Relaxed structures from a DFT study of interstitial N at the coincidence interface of Si-terminated CoSi2(111) with two sheets of graphene

They can include metastable forms and reference structures, such as a clean host or a free molecule. Learned potentials proposed many of the starting structures, and made any amorphous part.

A slab (C84Co36NSi72, net moment 1 μB), relaxed in r2SCAN+rVV10 with the first 69 atoms held:
193
Lattice="5.6295 9.7506 0 -11.259 0 0 0 0 30.24" pbc="T T F"
C -9.938 0.454 9.83
C -2.432 0.453 9.834
C -4.844 0.918 9.834
C -1.091 0.918 9.83
C -7.257 1.382 9.833
C -3.504 1.382 9.837
C -9.669 1.847 9.827
C -5.916 1.847 9.832
C -8.33 2.31 9.832
C -0.823 2.311 9.827
C -3.235 2.775 9.834
C 0.517 2.775 9.83
C -5.648 3.239 9.827
C -1.894 3.239 9.832
C -8.061 3.704 9.834
C -4.308 3.704 9.83
C -6.72 4.168 9.83
C 0.786 4.169 9.834
C -1.627 4.632 9.833
C 2.126 4.632 9.837
C -4.04 5.097 9.827
C -0.287 5.098 9.832
C -6.452 5.561 9.827
C -2.7 5.56 9.832
C -5.112 6.025 9.83
C 2.394 6.025 9.834
C -0.019 6.489 9.827
C 3.735 6.489 9.832
C -2.432 6.954 9.834
C 1.321 6.954 9.83
C -4.844 7.419 9.834
C -1.091 7.419 9.83
C -3.504 7.883 9.837
C 4.002 7.883 9.833
C -5.916 8.348 9.832
C 1.59 8.347 9.827
C -0.823 8.812 9.827
C 2.929 8.811 9.832
C -3.236 9.276 9.834
C 0.517 9.275 9.83
C -1.895 9.74 9.832
C 5.611 9.74 9.827
Si -9.134 0.296 13.237
Si -5.378 0.299 13.237
Si -1.629 0.3 13.237
Si -3.504 3.547 13.237
Si 0.252 3.55 13.237
Si -7.258 3.551 13.237
Si -5.378 6.8 13.237
Si -1.629 6.801 13.237
Si 2.125 6.797 13.237
Co -9.133 2.464 13.892
Co -5.382 2.466 13.892
Co -1.626 2.467 13.892
Co -7.255 5.717 13.892
Co -3.503 5.714 13.892
Co 0.248 5.716 13.892
Co -5.382 8.966 13.892
Co -1.626 8.968 13.892
Co 2.126 8.964 13.892
Si -7.257 1.382 14.658
Si -3.504 1.382 14.655
Si 0.249 1.382 14.657
Si -5.38 4.632 14.657
Si -1.627 4.632 14.658
Si 2.126 4.632 14.655
Si -3.504 7.883 14.655
Si 0.249 7.883 14.657
Si 4.002 7.883 14.658
N -4.714 4.837 4.822
C -5.435 4.587 6.075
C -3.993 5.086 6.073
C -5.666 3.172 6.35
C -2.934 4.117 6.349
C -6.494 5.556 6.348
C -3.762 6.501 6.35
C -4.589 2.282 6.382
C -3.228 2.752 6.38
C -6.2 6.921 6.38
C -4.838 7.391 6.382
C -6.187 0.426 6.502
C -2.433 0.424 6.477
C -8.603 0.889 6.515
C -4.85 0.889 6.467
C -7.263 1.348 6.509
C 0.25 1.349 6.5
C -9.671 1.815 6.508
C -2.16 1.818 6.46
C -0.824 2.28 6.489
C -6.995 2.737 6.458
C -9.398 3.212 6.501
C -8.07 3.674 6.463
C -0.55 3.671 6.501
C 0.785 4.142 6.511
C -1.62 4.597 6.455
C -7.808 5.076 6.456
C 1.046 5.532 6.511
C -1.358 6 6.463
C 2.381 6.002 6.502
C -0.03 6.461 6.501
C -2.433 6.936 6.458
C 2.655 7.393 6.49
C 0.243 7.858 6.509
C 3.992 7.855 6.46
C -2.165 8.325 6.509
C 1.581 8.324 6.501
C -4.578 8.784 6.466
C -0.825 8.784 6.516
C -3.241 9.247 6.501
C 4.264 9.249 6.477
C -5.65 9.712 6.483
C 1.852 9.711 6.483
Si -9.134 2.463 16.178
Si -5.382 2.464 16.178
Si -1.628 2.464 16.178
Si -7.258 5.714 16.178
Si -3.505 5.714 16.178
Si 0.248 5.714 16.178
Si -5.382 8.964 16.178
Si -1.628 8.964 16.178
Si 2.125 8.964 16.178
Co -7.257 1.381 16.955
Co -3.504 1.381 16.953
Co 0.249 1.381 16.954
Co -5.381 4.631 16.954
Co -1.628 4.631 16.955
Co 2.125 4.631 16.953
Co -3.504 7.881 16.953
Co 0.249 7.881 16.954
Co 4.002 7.881 16.955
Si -9.134 0.297 17.687
Si -5.381 0.298 17.687
Si -1.628 0.298 17.687
Si -7.257 3.548 17.687
Si -3.504 3.547 17.687
Si 0.249 3.548 17.687
Si -5.38 6.798 17.687
Si -1.628 6.798 17.687
Si 2.125 6.798 17.687
Si -7.27 1.369 19.256
Si -3.517 1.369 19.255
Si 0.236 1.369 19.256
Si -5.394 4.619 19.256
Si -1.641 4.619 19.256
Si 2.112 4.619 19.255
Si -3.517 7.869 19.255
Si 0.236 7.869 19.256
Si 3.989 7.87 19.256
Co -9.147 0.286 19.988
Co -5.394 0.286 19.988
Co -1.641 0.286 19.988
Co -7.27 3.536 19.988
Co -3.517 3.536 19.988
Co 0.236 3.536 19.988
Co -5.394 6.786 19.988
Co -1.641 6.786 19.988
Co 2.112 6.786 19.988
Si -9.146 2.453 20.762
Si -5.393 2.453 20.762
Si -1.64 2.453 20.762
Si -7.269 5.703 20.762
Si -3.516 5.703 20.762
Si 0.237 5.703 20.762
Si -5.393 8.953 20.762
Si -1.64 8.953 20.762
Si 2.113 8.953 20.762
Si -9.147 0.285 22.29
Si -5.394 0.285 22.29
Si -1.641 0.285 22.29
Si -7.271 3.535 22.29
Si -3.518 3.535 22.29
Si 0.236 3.535 22.29
Si -5.394 6.785 22.29
Si -1.641 6.785 22.29
Si 2.112 6.785 22.29
Co -9.148 2.451 23.045
Co -5.395 2.451 23.045
Co -1.641 2.45 23.045
Co -7.271 5.701 23.045
Co -3.518 5.701 23.045
Co 0.235 5.701 23.045
Co -5.395 8.951 23.045
Co -1.642 8.951 23.045
Co 2.111 8.951 23.045
Si -7.271 1.367 23.7
Si -3.518 1.367 23.701
Si 0.235 1.367 23.7
Si -5.395 4.617 23.7
Si -1.642 4.617 23.7
Si 2.111 4.617 23.701
Si -3.518 7.867 23.7
Si 0.235 7.867 23.7
Si 3.988 7.867 23.7
